Relaxed structures: Fm-3m ZrB12(100) on P-3m1 Ge2Sb2Te5(0001)

3 cells of ZrB12(100) on 5 of Ge2Sb2Te5(0001), with [001] along [1-100]; the film is strained by −0.5% and −4.3% in the plane and +1.3% along its normal. The learned potential PET-MAD placed the film on the substrate, for up to three pairs of terminations. DFT then relaxed up to 6 Å on each side of the interface, with the rest of the substrate held and the rest of the film rigid, and the same atoms of each slab alone.

The interface (108 B, 20 Ge, 20 Sb, 50 Te and 9 Zr atoms), relaxed in r2SCAN+rVV10:
207
Lattice="0 7.3495 0 -10.6082 -3.6748 0 0 0 57.6" pbc="T T F"
Te -8.483 -2.448 6.675
Te -10.605 1.227 6.675
Te -6.362 1.227 6.675
Te -2.118 1.227 6.675
Te -4.24 4.902 6.675
Sb -10.603 -3.671 8.381
Sb -8.481 0.004 8.381
Sb -4.238 0.004 8.381
Sb -6.359 3.679 8.381
Sb -2.116 3.679 8.381
Te -10.606 -1.223 10.397
Te -6.363 -1.223 10.397
Te -8.485 2.452 10.397
Te -4.241 2.452 10.397
Te -2.12 6.127 10.397
Ge -8.486 -2.45 12.056
Ge -6.365 1.225 12.056
Ge -2.122 1.225 12.056
Ge -4.243 4.9 12.056
Ge 0 4.9 12.056
Te -8.486 0 13.775
Te -4.243 0 13.775
Te 0 0 13.775
Te -6.365 3.675 13.775
Te -2.122 3.675 13.775
Ge -6.365 -1.225 15.494
Ge -8.486 2.45 15.494
Ge -4.243 2.45 15.494
Ge 0 2.45 15.494
Ge -2.122 6.125 15.494
Te -8.486 -2.45 17.153
Te -6.365 1.225 17.153
Te -2.122 1.225 17.153
Te -4.243 4.9 17.153
Te 0 4.9 17.153
Sb -8.486 0 19.183
Sb -4.243 0 19.183
Sb 0 0 19.183
Sb -6.365 3.675 19.183
Sb -2.122 3.675 19.183
Te -6.365 -1.225 20.885
Te -8.486 2.45 20.885
Te -4.243 2.45 20.885
Te 0 2.45 20.885
Te -2.122 6.125 20.885
Te -8.486 -2.45 23.996
Te -6.365 1.225 23.996
Te -2.122 1.225 23.996
Te -4.243 4.9 23.996
Te 0 4.9 23.996
Sb -8.486 0 25.698
Sb -4.243 0 25.698
Sb 0 0 25.698
Sb -6.365 3.675 25.698
Sb -2.122 3.675 25.698
Te -6.365 -1.225 27.727
Te -8.486 2.45 27.727
Te -4.243 2.45 27.727
Te 0 2.45 27.727
Te -2.122 6.125 27.727
Ge -8.486 -2.45 29.387
Ge -6.365 1.225 29.387
Ge -2.122 1.225 29.387
Ge -4.243 4.9 29.387
Ge 0 4.9 29.387
Te -8.486 0 31.106
Te -4.243 0 31.106
Te 0 0 31.106
Te -6.365 3.675 31.106
Te -2.122 3.675 31.106
Ge -6.365 -1.225 32.824
Ge -8.486 2.45 32.824
Ge -4.243 2.45 32.824
Ge 0 2.45 32.824
Ge -2.122 6.125 32.824
Te -10.562 1.245 34.281
Te -2.167 1.201 34.373
Te -8.492 -2.472 34.602
Te -6.296 1.251 34.575
Te -4.319 4.91 34.584
Sb -4.208 0.305 36.429
Sb -8.945 0.043 36.531
Sb -1.486 3.67 36.47
Sb -6.36 3.98 36.494
Sb -0.977 6.435 37.159
Te -6.532 -1.028 38.208
Te -3.822 2.569 38.236
Te -9.058 2.347 38.442
Te -2.732 6 39.316
Te -10.366 -1.574 39.369
B -1.982 4.654 41.035
B -2.022 -0.082 41.065
B -0.887 1.126 41.115
B -5.875 1.303 41.142
B -5.88 3.309 41.129
B -0.835 3.42 41.062
B -9.046 -2.679 41.197
B -7.751 1.183 41.168
B -7.786 3.459 41.186
Zr -6.8 -1.38 41.426
B -8.95 0.024 41.387
B -4.716 0.111 41.413
Zr -3.29 2.294 41.44
B -4.715 4.478 41.406
Zr -10.309 2.29 41.45
B -4.549 -1.383 42.236
B -3.259 4.636 42.245
B -3.272 -0.06 42.282
B -2.043 5.963 42.298
B -10.291 -2.673 42.383
B -9.047 -1.379 42.375
B -10.297 -0.079 42.37
B -0.882 2.291 42.395
B -8.039 2.311 42.475
B -5.604 2.316 42.539
B -6.809 1.045 42.578
B -6.81 3.569 42.572
B -5.548 -1.378 43.647
B -10.363 1.033 43.634
B -3.223 1.017 43.609
B -2.014 2.298 43.639
B -10.348 3.563 43.637
B -3.211 3.577 43.596
B -0.967 5.973 43.628
B -8.013 -1.385 43.7
B -6.783 -0.148 43.701
B -9.159 2.299 43.677
B -4.414 2.299 43.678
B -6.784 4.742 43.707
B -8.004 -2.614 44.949
B -5.543 -0.162 44.929
B -8.002 -0.148 44.945
B -0.911 -0.146 44.925
B -9.159 1.049 44.922
B -4.399 1.037 44.918
B -2.064 1.056 44.919
Zr -6.782 2.303 44.914
B -9.151 3.543 44.927
B -2.066 3.547 44.919
B -4.382 3.563 44.915
B -0.918 4.739 44.927
B -5.542 4.76 44.931
Zr -10.308 -1.383 45.043
Zr -3.234 5.977 45.075
B -7.983 -1.378 46.204
B -5.575 -1.377 46.202
B -6.779 -0.123 46.219
B -10.315 1.041 46.216
B -3.243 1.041 46.216
B -9.111 2.297 46.202
B -4.447 2.297 46.204
B -2.039 2.297 46.202
B -10.315 3.552 46.219
B -3.242 3.552 46.219
B -6.779 4.716 46.216
B -0.911 5.972 46.204
B -10.316 -2.659 47.435
B -9.142 -1.378 47.423
B -4.415 -1.378 47.422
B -10.315 -0.096 47.434
B -3.243 -0.096 47.434
B -6.779 1.015 47.435
B -7.951 2.297 47.422
B -5.606 2.296 47.423
B -0.879 2.297 47.422
B -6.779 3.579 47.434
B -3.243 4.69 47.435
B -2.07 5.971 47.423
Zr -6.778 -1.379 48.476
Zr -10.314 2.296 48.476
Zr -3.242 2.296 48.476
B -9.148 -2.628 48.715
B -9.148 -0.126 48.717
B -4.41 -0.127 48.717
B -2.076 -0.126 48.717
B -7.947 1.047 48.715
B -5.612 1.046 48.715
B -0.875 1.047 48.715
B -7.946 3.548 48.717
B -5.612 3.549 48.717
B -0.874 3.548 48.717
B -4.411 4.722 48.715
B -2.076 4.721 48.715
B -8.905 -1.376 49.925
B -4.656 -1.376 49.93
B -8.193 2.299 49.93
B -5.369 2.299 49.925
B -1.12 2.299 49.93
B -1.833 5.974 49.925
B -10.316 -2.304 50.132
B -10.315 -0.447 50.134
B -3.243 -0.447 50.134
B -6.78 1.371 50.132
B -6.779 3.228 50.134
B -3.244 5.046 50.132
B -7.594 -1.381 50.953
B -5.971 -1.378 50.955
B -6.782 0.03 51.008
B -10.318 0.89 51.021
B -3.246 0.89 51.021
B -9.507 2.297 50.955
B -4.058 2.294 50.953
B -2.435 2.297 50.955
B -10.318 3.705 51.008
B -3.246 3.705 51.008
B -6.782 4.565 51.021
B -0.522 5.969 50.953

The strained slab of Fm-3m ZrB12(100) alone (108 B and 9 Zr atoms), relaxed in r2SCAN+rVV10:
117
Lattice="0 7.3495 0 -10.6082 -3.6748 0 0 0 23.04" pbc="T T F"
B -7.814 1.423 6.538
B -7.8 3.169 6.545
B -4.055 -0.379 6.626
B -2.115 -0.382 6.626
B -4.062 4.948 6.629
B -2.119 4.955 6.633
B -8.763 -2.855 6.787
B -8.755 0.083 6.766
B -0.966 0.818 6.827
B -5.224 3.734 6.848
B -0.959 3.765 6.837
B -5.218 0.83 6.856
Zr -6.577 -1.399 6.962
Zr -10.148 2.293 7.006
Zr -3.062 2.291 7.009
B -8.891 -1.384 7.667
B -0.79 2.29 7.73
B -10.161 -2.707 7.758
B -10.151 -0.062 7.755
B -6.604 0.95 7.784
B -5.332 2.286 7.788
B -6.59 3.613 7.803
B -4.274 -1.389 8.036
B -3.077 -0.102 8.023
B -7.673 2.287 8.048
B -3.088 4.681 8.027
B -1.884 5.964 8.032
B -7.89 -1.388 9.092
B -6.654 -0.134 9.097
B -10.126 1.008 9.115
B -1.812 2.289 9.147
B -10.124 3.572 9.116
B -6.655 4.707 9.108
B -5.436 -1.384 9.184
B -3.075 1.074 9.176
B -8.901 2.291 9.195
B -4.328 2.287 9.165
B -3.074 3.503 9.178
B -0.723 5.963 9.187
B -7.835 -2.603 10.404
B -7.824 -0.168 10.4
B -5.47 -0.121 10.409
B -0.705 -0.127 10.418
B -8.978 1.028 10.429
B -4.31 1.063 10.419
B -1.859 1.069 10.422
B -4.303 3.513 10.422
B -1.853 3.51 10.421
B -8.977 3.553 10.433
B -5.466 4.708 10.411
B -0.708 4.703 10.418
Zr -3.093 5.95 10.391
Zr -10.159 -1.39 10.591
Zr -6.626 2.31 10.572
B -7.829 -1.385 11.696
B -5.421 -1.385 11.694
B -6.624 -0.13 11.711
B -10.161 1.034 11.709
B -3.089 1.034 11.709
B -8.957 2.29 11.694
B -4.293 2.289 11.696
B -1.885 2.29 11.694
B -10.16 3.545 11.711
B -3.088 3.545 11.711
B -6.625 4.709 11.709
B -0.757 5.964 11.696
B -10.161 -2.667 12.927
B -8.988 -1.386 12.915
B -4.261 -1.385 12.914
B -10.16 -0.104 12.927
B -3.088 -0.104 12.927
B -6.625 1.008 12.927
B -7.797 2.29 12.914
B -5.452 2.289 12.915
B -0.725 2.29 12.914
B -6.624 3.571 12.927
B -3.089 4.683 12.927
B -1.915 5.964 12.915
Zr -6.624 -1.386 13.968
Zr -10.16 2.289 13.968
Zr -3.088 2.289 13.968
B -8.994 -2.636 14.207
B -8.994 -0.134 14.209
B -4.256 -0.134 14.209
B -1.922 -0.133 14.209
B -7.793 1.04 14.208
B -5.458 1.039 14.207
B -0.72 1.04 14.208
B -7.792 3.541 14.209
B -5.458 3.541 14.209
B -0.72 3.54 14.209
B -4.256 4.715 14.208
B -1.922 4.714 14.207
B -8.751 -1.383 15.418
B -4.502 -1.383 15.423
B -8.038 2.291 15.423
B -5.215 2.291 15.418
B -0.966 2.291 15.423
B -1.679 5.966 15.418
B -10.162 -2.311 15.625
B -10.16 -0.455 15.627
B -3.088 -0.455 15.627
B -6.626 1.364 15.625
B -6.624 3.22 15.627
B -3.09 5.038 15.625
B -7.44 -1.388 16.445
B -5.817 -1.385 16.447
B -9.353 2.289 16.447
B -3.904 2.287 16.445
B -2.281 2.289 16.447
B -0.368 5.961 16.445
B -6.628 0.023 16.501
B -10.163 0.883 16.513
B -3.091 0.883 16.513
B -10.164 3.698 16.501
B -3.092 3.698 16.501
B -6.628 4.558 16.513

The interface (108 B, 20 Ge, 20 Sb, 50 Te and 9 Zr atoms), relaxed in r2SCAN+rVV10:
207
Lattice="0 7.3495 0 -10.6082 -3.6748 0 0 0 57.6" pbc="T T F"
Te -8.483 -2.448 6.936
Te -10.605 1.227 6.936
Te -6.362 1.227 6.936
Te -2.118 1.227 6.936
Te -4.24 4.902 6.936
Sb -10.603 -3.671 8.642
Sb -8.481 0.004 8.642
Sb -4.238 0.004 8.642
Sb -6.359 3.679 8.642
Sb -2.116 3.679 8.642
Te -10.606 -1.223 10.658
Te -6.363 -1.223 10.658
Te -8.485 2.452 10.658
Te -4.241 2.452 10.658
Te -2.12 6.127 10.658
Ge -8.486 -2.45 12.317
Ge -6.365 1.225 12.317
Ge -2.122 1.225 12.317
Ge -4.243 4.9 12.317
Ge 0 4.9 12.317
Te -8.486 0 14.036
Te -4.243 0 14.036
Te 0 0 14.036
Te -6.365 3.675 14.036
Te -2.122 3.675 14.036
Ge -6.365 -1.225 15.755
Ge -8.486 2.45 15.755
Ge -4.243 2.45 15.755
Ge 0 2.45 15.755
Ge -2.122 6.125 15.755
Te -8.486 -2.45 17.414
Te -6.365 1.225 17.414
Te -2.122 1.225 17.414
Te -4.243 4.9 17.414
Te 0 4.9 17.414
Sb -8.486 0 19.443
Sb -4.243 0 19.443
Sb 0 0 19.443
Sb -6.365 3.675 19.443
Sb -2.122 3.675 19.443
Te -6.365 -1.225 21.146
Te -8.486 2.45 21.146
Te -4.243 2.45 21.146
Te 0 2.45 21.146
Te -2.122 6.125 21.146
Te -8.486 -2.45 24.256
Te -6.365 1.225 24.256
Te -2.122 1.225 24.256
Te -4.243 4.9 24.256
Te 0 4.9 24.256
Sb -8.486 0 25.959
Sb -4.243 0 25.959
Sb 0 0 25.959
Sb -6.365 3.675 25.959
Sb -2.122 3.675 25.959
Te -6.365 -1.225 27.988
Te -8.486 2.45 27.988
Te -4.243 2.45 27.988
Te 0 2.45 27.988
Te -2.122 6.125 27.988
Ge -8.486 -2.45 29.648
Ge -6.365 1.225 29.648
Ge -2.122 1.225 29.648
Ge -4.243 4.9 29.648
Ge 0 4.9 29.648
Te -8.486 0 31.366
Te -4.243 0 31.366
Te 0 0 31.366
Te -6.365 3.675 31.366
Te -2.122 3.675 31.366
Ge -6.365 -1.225 33.085
Ge -8.486 2.45 33.085
Ge -4.243 2.45 33.085
Ge 0 2.45 33.085
Ge -2.122 6.125 33.085
Te -10.587 1.226 34.747
Te -6.372 1.187 34.653
Te -2.151 1.237 34.736
Te -8.466 -2.438 34.805
Te -4.276 4.915 34.814
Sb -6.357 3.568 36.669
Sb -8.458 0.185 36.761
Sb -4.271 0.187 36.791
Sb -10.403 -3.571 36.856
Sb -2.321 3.762 36.874
Te -6.367 -1.298 38.329
Te -10.549 -1.121 38.457
Te -2.176 6.22 38.466
Te -8.466 2.591 38.84
Te -4.285 2.583 38.854
B -9.918 -1.684 40.553
B -6.368 -0.915 40.585
B -2.806 5.666 40.555
B -6.358 1.97 40.711
B -9.934 2.781 40.708
B -2.787 2.785 40.712
B -9.053 -3.096 40.782
B -7.181 0.547 40.819
B -5.541 0.545 40.824
B -0.109 0.522 40.846
B -2.003 4.199 40.846
B -3.667 4.253 40.791
B -6.363 -2.176 41.656
B -9.902 -0.437 41.656
B -2.818 -0.439 41.658
B -9.913 1.46 41.676
B -2.807 1.46 41.676
B -6.361 3.295 41.664
B -8.502 0.518 41.856
B -4.218 0.521 41.856
B -1.408 0.508 41.886
B -7.767 4.226 41.883
B -4.957 4.226 41.882
B -0.705 4.184 41.891
B -7.526 -1.885 43.093
B -8.719 -0.717 43.085
B -4.006 -0.715 43.081
B -8.726 1.771 43.087
B -3.993 1.773 43.09
B -1.643 1.76 43.1
B -0.458 2.938 43.096
B -7.546 2.964 43.089
B -5.177 2.964 43.093
B -0.462 5.441 43.104
B -5.193 5.463 43.089
B -1.654 6.615 43.1
Zr -9.906 -3.16 43.37
Zr -6.362 0.553 43.378
Zr -2.814 4.19 43.365
B -6.359 -1.864 44.371
B -9.891 -0.764 44.365
B -2.833 -0.764 44.362
B -8.721 0.524 44.397
B -3.999 0.523 44.394
B -1.646 0.516 44.391
B -9.896 1.801 44.374
B -2.819 1.801 44.373
B -6.362 2.914 44.359
B -7.533 4.204 44.393
B -5.187 4.206 44.394
B -0.466 4.191 44.39
B -9.895 -1.894 45.593
B -6.361 -0.738 45.595
B -7.559 0.521 45.605
B -5.161 0.523 45.606
B -0.487 0.52 45.605
B -6.359 1.781 45.593
B -9.897 2.937 45.595
B -2.825 2.937 45.595
B -8.697 4.197 45.606
B -4.023 4.195 45.605
B -1.625 4.197 45.606
B -2.822 5.455 45.593
B -8.723 -1.915 46.879
B -7.586 -0.704 46.859
B -5.132 -0.703 46.856
Zr -9.894 0.534 46.868
Zr -2.822 0.534 46.868
B -7.532 1.759 46.879
B -5.187 1.76 46.879
B -0.46 1.759 46.879
B -8.668 2.972 46.856
B -4.05 2.971 46.859
B -1.596 2.972 46.856
Zr -6.358 4.209 46.868
B -3.996 5.433 46.879
B -1.651 5.434 46.879
B -0.514 6.646 46.859
B -6.358 -0.745 48.085
B -7.588 0.505 48.137
B -5.131 0.505 48.136
B -0.515 0.505 48.137
B -9.894 2.93 48.085
B -2.822 2.93 48.085
B -8.667 4.18 48.136
B -4.051 4.179 48.137
B -1.595 4.18 48.136
B -9.896 -1.93 48.184
B -6.359 1.745 48.184
B -2.823 5.42 48.184
B -6.359 -1.928 49.256
B -9.895 1.746 49.256
B -2.823 1.746 49.256
B -8.687 0.485 49.435
B -4.029 0.482 49.432
B -1.615 0.485 49.435
B -7.565 4.157 49.432
B -5.151 4.16 49.435
B -0.493 4.157 49.432
B -9.895 -0.868 49.513
B -2.823 -0.868 49.513
B -6.359 2.807 49.513
Zr -9.893 -3.188 50.296
Zr -6.356 0.487 50.296
Zr -2.82 4.162 50.296
B -8.525 -0.814 50.538
B -4.193 -0.81 50.543
B -7.729 2.865 50.543
B -4.989 2.86 50.538
B -0.657 2.865 50.543
B -1.453 6.535 50.538
B -7.268 -1.922 50.724
B -8.989 1.754 50.727
B -3.732 1.753 50.724
B -1.917 1.754 50.727
B -5.453 5.429 50.727
B -0.196 5.427 50.724

The strained slab of Fm-3m ZrB12(100) alone (108 B and 9 Zr atoms), relaxed in r2SCAN+rVV10:
117
Lattice="0 7.3495 0 -10.6082 -3.6748 0 0 0 23.04" pbc="T T F"
B -9.89 -1.765 6.605
B -6.351 -0.867 6.59
B -7.169 0.52 6.561
B -5.532 0.521 6.572
B -0.097 0.52 6.561
B -6.354 1.91 6.605
B -9.887 2.807 6.59
B -2.815 2.807 6.59
B -9.068 4.196 6.571
B -3.633 4.195 6.561
B -1.996 4.196 6.572
B -2.818 5.585 6.605
B -9.885 1.455 7.447
B -2.813 1.455 7.447
B -6.349 5.13 7.447
B -9.886 -0.411 7.458
B -2.814 -0.411 7.458
B -6.35 3.264 7.458
B -8.478 0.523 7.619
B -4.221 0.527 7.625
B -1.405 0.523 7.619
B -7.758 4.202 7.625
B -4.941 4.198 7.619
B -0.685 4.202 7.625
B -7.518 -1.903 8.856
B -8.696 -0.712 8.855
B -4.006 -0.713 8.852
B -8.708 1.767 8.851
B -3.982 1.772 8.856
B -1.636 1.767 8.85
B -7.542 2.962 8.852
B -5.159 2.963 8.855
B -0.47 2.962 8.852
B -5.172 5.441 8.85
B -0.446 5.447 8.856
B -1.623 6.638 8.855
Zr -9.886 -3.141 9.162
Zr -6.35 0.534 9.162
Zr -2.814 4.209 9.162
B -6.346 -1.863 10.132
B -9.886 -0.765 10.118
B -2.813 -0.765 10.118
B -9.882 1.811 10.132
B -2.81 1.812 10.132
B -6.35 2.91 10.118
B -8.718 0.528 10.17
B -3.979 0.524 10.167
B -1.646 0.528 10.17
B -7.515 4.199 10.167
B -5.182 4.203 10.17
B -0.443 4.199 10.167
B -9.883 -1.89 11.354
B -6.349 -0.734 11.356
B -7.547 0.524 11.367
B -5.149 0.527 11.367
B -0.475 0.524 11.367
B -6.347 1.784 11.354
B -9.885 2.941 11.356
B -2.813 2.941 11.356
B -8.685 4.201 11.367
B -4.011 4.199 11.367
B -1.613 4.202 11.367
B -2.811 5.459 11.354
B -8.711 -1.911 12.641
B -7.574 -0.7 12.62
B -5.12 -0.699 12.618
Zr -9.882 0.538 12.629
Zr -2.81 0.538 12.629
B -7.52 1.763 12.64
B -5.175 1.764 12.641
B -0.448 1.763 12.64
B -8.656 2.976 12.618
B -4.038 2.975 12.62
B -1.584 2.976 12.618
Zr -6.346 4.213 12.629
B -3.984 5.437 12.64
B -1.639 5.438 12.641
B -0.502 6.65 12.62
B -6.346 -0.741 13.846
B -9.882 2.934 13.846
B -2.81 2.934 13.846
B -9.884 -1.926 13.945
B -7.576 0.509 13.899
B -5.119 0.509 13.898
B -0.503 0.509 13.899
B -6.348 1.749 13.945
B -8.655 4.184 13.898
B -4.04 4.183 13.899
B -1.583 4.184 13.898
B -2.812 5.424 13.945
B -6.347 -1.924 15.017
B -9.883 1.75 15.017
B -2.811 1.75 15.017
B -8.675 0.489 15.196
B -4.017 0.486 15.193
B -1.603 0.489 15.196
B -7.553 4.161 15.193
B -5.139 4.164 15.196
B -0.481 4.161 15.193
B -9.883 -0.864 15.274
B -2.811 -0.864 15.274
B -6.347 2.811 15.274
Zr -9.881 -3.183 16.057
Zr -6.345 0.491 16.057
Zr -2.809 4.166 16.057
B -8.513 -0.81 16.299
B -4.181 -0.806 16.305
B -7.718 2.869 16.305
B -4.977 2.864 16.299
B -0.645 2.869 16.305
B -1.441 6.539 16.299
B -7.256 -1.918 16.486
B -8.977 1.758 16.488
B -3.72 1.757 16.486
B -1.905 1.758 16.488
B -5.441 5.433 16.488
B -0.184 5.431 16.486
